Relaxed structures from a DFT study of CHC adsorbed on Co/Si-terminated CoSi2(110)

They can include metastable forms and reference structures, such as a clean host or a free molecule. Learned potentials proposed many of the starting structures, and made any amorphous part.

A slab (C2Co30HSi60), relaxed in rev-vdW-DF2 with the first 54 atoms held:
93
Lattice="11.3475 0 0 -3.7825 10.6985 0 0 0 22.5" pbc="T T F"
Co 0 0 6
Si 6.935 0.446 6
Si 9.456 1.337 6
Co 5.043 1.783 6
Si 0.63 2.229 6
Si 3.152 3.12 6
Co -1.261 3.566 6
Si 5.674 4.012 6
Si 8.195 4.904 6
Co 3.783 5.349 6
Si -0.63 5.795 6
Si 1.891 6.687 6
Co -2.522 7.132 6
Si 4.413 7.578 6
Si 6.935 8.47 6
Co 2.522 8.915 6
Si -1.891 9.361 6
Si 0.63 10.253 6
Si 1.261 0.446 7.891
Co 8.195 0.892 7.891
Si 3.783 1.337 7.891
Si 6.304 2.229 7.891
Co 1.891 2.675 7.891
Si 8.826 3.12 7.891
Si 0 4.012 7.891
Co 6.935 4.458 7.891
Si 2.522 4.904 7.891
Si 5.043 5.795 7.891
Co 0.63 6.241 7.891
Si 7.565 6.687 7.891
Si -1.261 7.578 7.891
Co 5.674 8.024 7.891
Si 1.261 8.47 7.891
Si 3.782 9.361 7.891
Co -0.63 9.807 7.891
Si 6.304 10.253 7.891
Co 0 0 9.783
Si 6.935 0.446 9.783
Si 9.456 1.337 9.783
Co 5.043 1.783 9.783
Si 0.63 2.229 9.783
Si 3.152 3.12 9.783
Co -1.261 3.566 9.783
Si 5.674 4.012 9.783
Si 8.195 4.904 9.783
Co 3.783 5.349 9.783
Si -0.63 5.795 9.783
Si 1.891 6.687 9.783
Co -2.522 7.132 9.783
Si 4.413 7.578 9.783
Si 6.935 8.47 9.783
Co 2.522 8.915 9.783
Si -1.891 9.361 9.783
Si 0.63 10.253 9.783
Co 8.192 0.88 11.621
Co 6.95 4.447 11.607
Co 5.675 8.02 11.607
Si 1.233 0.44 11.7
Si 3.772 1.373 11.65
Si 6.302 2.222 11.682
Co 1.865 2.671 11.655
Si 8.832 3.106 11.693
Si -0.026 4.014 11.698
Si 2.537 4.875 11.665
Si 5.05 5.785 11.677
Co 0.644 6.259 11.732
Si 7.557 6.679 11.684
Si -1.283 7.575 11.698
Si 1.283 8.469 11.69
Si 3.771 9.348 11.71
Co -0.619 9.817 11.72
Si 6.301 10.246 11.695
Si 6.933 0.458 13.535
Co 5.041 1.795 13.533
Si 0.599 2.216 13.508
Si 3.172 3.12 13.523
Si 5.71 4.003 13.521
Co 3.809 5.319 13.53
Si -0.73 5.76 13.479
Si 4.454 7.551 13.543
Si -2.007 9.321 13.465
Si 9.373 1.302 13.562
Co 10.053 3.538 13.579
Si 8.12 4.859 13.567
Si 1.95 6.594 13.596
Co 8.764 7.109 13.559
Si 6.839 8.438 13.576
Co 2.561 8.899 13.621
Si 0.569 10.36 13.624
Co 7.517 10.69 13.576
C 0.976 8.964 14.691
C 1.459 7.771 15.067
H 1.633 7.44 16.098

A slab (C2Co30HSi60), relaxed in rev-vdW-DF2 with the first 54 atoms held:
93
Lattice="11.3475 0 0 -3.7825 10.6985 0 0 0 22.5" pbc="T T F"
Co 0 0 6
Si 6.935 0.446 6
Si 9.456 1.337 6
Co 5.043 1.783 6
Si 0.63 2.229 6
Si 3.152 3.12 6
Co -1.261 3.566 6
Si 5.674 4.012 6
Si 8.195 4.904 6
Co 3.783 5.349 6
Si -0.63 5.795 6
Si 1.891 6.687 6
Co -2.522 7.132 6
Si 4.413 7.578 6
Si 6.935 8.47 6
Co 2.522 8.915 6
Si -1.891 9.361 6
Si 0.63 10.253 6
Si 1.261 0.446 7.891
Co 8.195 0.892 7.891
Si 3.783 1.337 7.891
Si 6.304 2.229 7.891
Co 1.891 2.675 7.891
Si 8.826 3.12 7.891
Si 0 4.012 7.891
Co 6.935 4.458 7.891
Si 2.522 4.904 7.891
Si 5.043 5.795 7.891
Co 0.63 6.241 7.891
Si 7.565 6.687 7.891
Si -1.261 7.578 7.891
Co 5.674 8.024 7.891
Si 1.261 8.47 7.891
Si 3.782 9.361 7.891
Co -0.63 9.807 7.891
Si 6.304 10.253 7.891
Co 0 0 9.783
Si 6.935 0.446 9.783
Si 9.456 1.337 9.783
Co 5.043 1.783 9.783
Si 0.63 2.229 9.783
Si 3.152 3.12 9.783
Co -1.261 3.566 9.783
Si 5.674 4.012 9.783
Si 8.195 4.904 9.783
Co 3.783 5.349 9.783
Si -0.63 5.795 9.783
Si 1.891 6.687 9.783
Co -2.522 7.132 9.783
Si 4.413 7.578 9.783
Si 6.935 8.47 9.783
Co 2.522 8.915 9.783
Si -1.891 9.361 9.783
Si 0.63 10.253 9.783
Co 8.21 0.897 11.637
Co 1.874 2.694 11.628
Co 6.918 4.456 11.621
Si 1.247 8.524 11.644
Co -0.657 9.82 11.65
Si 1.235 0.453 11.708
Si 3.778 1.351 11.683
Si 6.277 2.233 11.699
Si 8.814 3.137 11.686
Si -0.02 4.024 11.723
Si 2.517 4.896 11.672
Si 5.001 5.753 11.743
Co 0.644 6.264 11.67
Si 7.601 6.656 11.71
Si -1.259 7.573 11.694
Co 5.677 7.977 11.672
Si 3.808 9.36 11.657
Si 6.311 10.225 11.688
Si 6.909 0.482 13.501
Si 9.468 1.316 13.528
Si 1.906 6.828 13.489
Si 6.994 8.415 13.53
Co 2.563 8.966 13.5
Si -1.886 9.3 13.541
Si 0.655 10.259 13.509
Co 5.01 1.805 13.568
Si 0.637 2.214 13.566
Si 3.053 2.992 13.598
Co 10.024 3.544 13.555
Si 5.692 4.036 13.579
Si 8.089 4.836 13.607
Si -0.481 5.73 13.623
Co -2.458 7.04 13.576
Si 4.395 7.551 13.557
Co 7.555 10.656 13.563
Co 3.662 5.255 13.66
C 2.283 5.284 14.769
C 1.01 5.723 15.012
H 0.669 6.02 16.013

A slab (C2Co30HSi60), relaxed in rev-vdW-DF2 with the first 54 atoms held:
93
Lattice="11.3475 0 0 -3.7825 10.6985 0 0 0 22.5" pbc="T T F"
Co 0 0 6
Si 6.935 0.446 6
Si 9.456 1.337 6
Co 5.043 1.783 6
Si 0.63 2.229 6
Si 3.152 3.12 6
Co -1.261 3.566 6
Si 5.674 4.012 6
Si 8.195 4.904 6
Co 3.783 5.349 6
Si -0.63 5.795 6
Si 1.891 6.687 6
Co -2.522 7.132 6
Si 4.413 7.578 6
Si 6.935 8.47 6
Co 2.522 8.915 6
Si -1.891 9.361 6
Si 0.63 10.253 6
Si 1.261 0.446 7.891
Co 8.195 0.892 7.891
Si 3.783 1.337 7.891
Si 6.304 2.229 7.891
Co 1.891 2.675 7.891
Si 8.826 3.12 7.891
Si 0 4.012 7.891
Co 6.935 4.458 7.891
Si 2.522 4.904 7.891
Si 5.043 5.795 7.891
Co 0.63 6.241 7.891
Si 7.565 6.687 7.891
Si -1.261 7.578 7.891
Co 5.674 8.024 7.891
Si 1.261 8.47 7.891
Si 3.782 9.361 7.891
Co -0.63 9.807 7.891
Si 6.304 10.253 7.891
Co 0 0 9.783
Si 6.935 0.446 9.783
Si 9.456 1.337 9.783
Co 5.043 1.783 9.783
Si 0.63 2.229 9.783
Si 3.152 3.12 9.783
Co -1.261 3.566 9.783
Si 5.674 4.012 9.783
Si 8.195 4.904 9.783
Co 3.783 5.349 9.783
Si -0.63 5.795 9.783
Si 1.891 6.687 9.783
Co -2.522 7.132 9.783
Si 4.413 7.578 9.783
Si 6.935 8.47 9.783
Co 2.522 8.915 9.783
Si -1.891 9.361 9.783
Si 0.63 10.253 9.783
Si 1.316 0.447 11.64
Si 3.73 1.315 11.624
Co 1.869 2.699 11.627
Si 8.822 3.17 11.642
Co 6.902 4.43 11.646
Co 0.605 6.211 11.595
Co 5.682 8.03 11.607
Co -0.598 9.768 11.611
Si 6.224 2.22 11.72
Si -0.046 3.993 11.744
Si 2.514 4.933 11.69
Si 5.022 5.81 11.715
Si 7.566 6.679 11.694
Si -1.287 7.543 11.712
Si 1.267 8.417 11.692
Si 3.779 9.354 11.723
Si 6.345 10.217 11.67
Co 8.196 0.948 11.849
Si 9.846 1.324 13.418
Co 4.836 1.736 13.488
Si -0.635 5.765 13.535
Co -3.599 10.658 13.49
Si 6.619 0.218 13.579
Si 3.088 3.257 13.581
Co 9.957 3.573 13.64
Si 5.565 4.027 13.559
Si 8.033 4.898 13.571
Co 3.695 5.535 13.575
Co 8.801 7.065 13.583
Si 4.625 7.674 13.627
Si 6.955 8.473 13.556
Co 2.536 8.655 13.564
Si -1.792 9.268 13.576
Si 0.767 2.28 13.655
Si 1.627 6.538 13.657
Si 0.539 10.094 13.654
C 7.981 1.359 13.892
C 8.617 2.412 14.547
H 8.459 2.57 15.623

A slab (C2Co30HSi60), relaxed in rev-vdW-DF2 with the first 54 atoms held:
93
Lattice="11.3475 0 0 -3.7825 10.6985 0 0 0 22.5" pbc="T T F"
Co 0 0 6
Si 6.935 0.446 6
Si 9.456 1.337 6
Co 5.043 1.783 6
Si 0.63 2.229 6
Si 3.152 3.12 6
Co -1.261 3.566 6
Si 5.674 4.012 6
Si 8.195 4.904 6
Co 3.783 5.349 6
Si -0.63 5.795 6
Si 1.891 6.687 6
Co -2.522 7.132 6
Si 4.413 7.578 6
Si 6.935 8.47 6
Co 2.522 8.915 6
Si -1.891 9.361 6
Si 0.63 10.253 6
Si 1.261 0.446 7.891
Co 8.195 0.892 7.891
Si 3.783 1.337 7.891
Si 6.304 2.229 7.891
Co 1.891 2.675 7.891
Si 8.826 3.12 7.891
Si 0 4.012 7.891
Co 6.935 4.458 7.891
Si 2.522 4.904 7.891
Si 5.043 5.795 7.891
Co 0.63 6.241 7.891
Si 7.565 6.687 7.891
Si -1.261 7.578 7.891
Co 5.674 8.024 7.891
Si 1.261 8.47 7.891
Si 3.782 9.361 7.891
Co -0.63 9.807 7.891
Si 6.304 10.253 7.891
Co 0 0 9.783
Si 6.935 0.446 9.783
Si 9.456 1.337 9.783
Co 5.043 1.783 9.783
Si 0.63 2.229 9.783
Si 3.152 3.12 9.783
Co -1.261 3.566 9.783
Si 5.674 4.012 9.783
Si 8.195 4.904 9.783
Co 3.783 5.349 9.783
Si -0.63 5.795 9.783
Si 1.891 6.687 9.783
Co -2.522 7.132 9.783
Si 4.413 7.578 9.783
Si 6.935 8.47 9.783
Co 2.522 8.915 9.783
Si -1.891 9.361 9.783
Si 0.63 10.253 9.783
Co 8.182 0.906 11.611
Co 1.946 2.648 11.631
Si 5.028 5.851 11.64
Co 5.686 8.056 11.635
Si 1.252 0.445 11.701
Si 3.849 1.34 11.743
Si 6.315 2.237 11.668
Si 8.838 3.117 11.72
Si 0.031 3.969 11.68
Co 6.926 4.472 11.671
Si 2.513 4.893 11.664
Co 0.597 6.226 11.662
Si 7.561 6.69 11.689
Si -1.284 7.566 11.701
Si 1.268 8.464 11.684
Si 3.771 9.368 11.683
Co -0.628 9.803 11.688
Si 6.314 10.279 11.711
Co -1.15 3.454 13.544
Si 5.59 4.13 13.491
Co 3.736 5.373 13.5
Si -0.69 5.712 13.532
Si 1.901 6.723 13.491
Si 4.409 7.574 13.509
Si -1.951 9.321 13.515
Si 0.695 10.294 13.512
Co 0.002 0.033 13.585
Si 7.071 0.4 13.602
Si 9.374 1.258 13.582
Si 0.796 2.226 13.591
Si 3.174 3.113 13.59
Si 8.188 4.748 13.612
Co 8.802 7.078 13.564
Si 6.922 8.461 13.553
Co 2.528 8.929 13.56
Co 5.211 1.809 13.662
C 6.28 2.703 14.755
C 7.02 3.831 14.999
H 7.092 4.271 16.003
